Relaxed surfaces of SeNa2 (P63/mmc)

Miller indices refer to the conventional cell with roughly a = 4.5 Å, c = 8.2 Å. A slab's termination, or an adsorbate's site, needn't be the most stable one. Unless it was free, the lattice is the bulk crystal's, which may come from another functional.

A (11-21) slab (20 Na and 10 Se atoms), relaxed in r2SCAN+rVV10 with the first 12 atoms held:
30
Lattice="7.7831 0 0 3.8916 8.6728 0 0 0 25.2689" pbc="T T F"
Na 2.594 3.63 10.665
Se 5.189 4.904 11.007
Na 10.377 6.178 11.349
Na 5.189 7.675 11.75
Se 6.486 0.277 12.092
Na 1.297 1.551 12.434
Na 6.486 3.048 12.835
Se 9.08 4.322 13.177
Na 6.486 5.596 13.519
Na 9.08 7.093 13.92
Se 6.486 8.367 14.262
Na 5.189 0.969 14.604
Se 6.427 1.791 7.564
Na 8.482 8.337 7.586
Na 1.322 2.697 7.781
Na 6.502 4.447 8.44
Se 9.262 5.642 8.677
Na 3.762 8.384 8.922
Se 2.487 0.774 9.76
Na 5.176 1.815 10.059
Na 7.52 6.857 10.39
Na 4.155 6.414 14.879
Na 2.607 2.783 15.209
Se 5.296 3.825 15.508
Na 7.913 4.888 16.347
Se 10.195 7.629 16.592
Na 1.281 0.151 16.829
Na 6.461 1.901 17.488
Se 1.356 2.808 17.705
Na 3.193 4.934 17.683

A (0001) slab (8 Na and 4 Se atoms), relaxed in r2SCAN+rVV10:
12
Lattice="4.4936 0 0 -2.2468 3.8916 0 0 0 30.0234" pbc="T T F"
Na 0 2.594 7.294
Se 2.247 1.297 8.566
Na 0 2.594 9.941
Na 2.247 1.297 11.528
Se 0 2.594 12.873
Na 2.247 1.297 14.207
Na 0 2.594 15.816
Se 2.247 1.297 17.15
Na 0 2.594 18.496
Na 2.247 1.297 20.082
Se 0 2.594 21.457
Na 2.247 1.297 22.729

A (11-22) slab (36 Na and 18 Se atoms), relaxed in r2SCAN+rVV10 with the first 18 atoms held:
54
Lattice="7.7831 0 0 0 9.5059 0 0 0 31.9064" pbc="T T F"
Na 6.486 1.188 13.35
Na 5.189 5.941 13.35
Se 1.297 2.35 13.973
Se 2.594 7.103 13.973
Na 6.486 3.512 14.597
Na 5.189 8.265 14.597
Na 2.594 0.126 15.33
Na 1.297 4.878 15.33
Se 5.189 1.288 15.953
Se 6.486 6.041 15.953
Na 2.594 2.45 16.577
Na 1.297 7.203 16.577
Na 5.189 3.816 17.31
Na 6.486 8.569 17.31
Se 1.297 0.226 17.933
Se 2.594 4.979 17.933
Na 6.486 1.388 18.557
Na 5.189 6.141 18.557
Na 7.433 4.311 7.476
Na 4.242 9.064 7.476
Se 6.043 1.754 7.952
Se 5.632 6.507 7.952
Na 4.18 3.975 8.438
Na 7.494 8.728 8.438
Se 1.642 4.651 9.852
Se 2.25 9.404 9.852
Na 7.751 2.296 10.112
Na 3.924 7.049 10.112
Na 5.037 0.681 10.377
Na 6.638 5.434 10.377
Na 2.782 2.312 11.201
Na 1.11 7.065 11.201
Se 5.296 3.441 11.918
Se 6.379 8.194 11.918
Na 2.571 4.574 12.601
Na 1.32 9.327 12.601
Na 1.32 2.755 19.306
Na 2.571 7.508 19.306
Se 6.379 3.888 19.989
Se 5.296 8.641 19.989
Na 2.782 0.264 20.705
Na 1.11 5.017 20.705
Na 5.037 1.895 21.53
Na 6.638 6.648 21.53
Na 7.751 0.28 21.794
Na 3.924 5.033 21.794
Se 2.25 2.678 22.055
Se 1.642 7.431 22.055
Na 7.494 3.354 23.468
Na 4.18 8.107 23.468
Se 6.043 0.822 23.955
Se 5.632 5.575 23.955
Na 4.242 3.018 24.431
Na 7.433 7.771 24.431
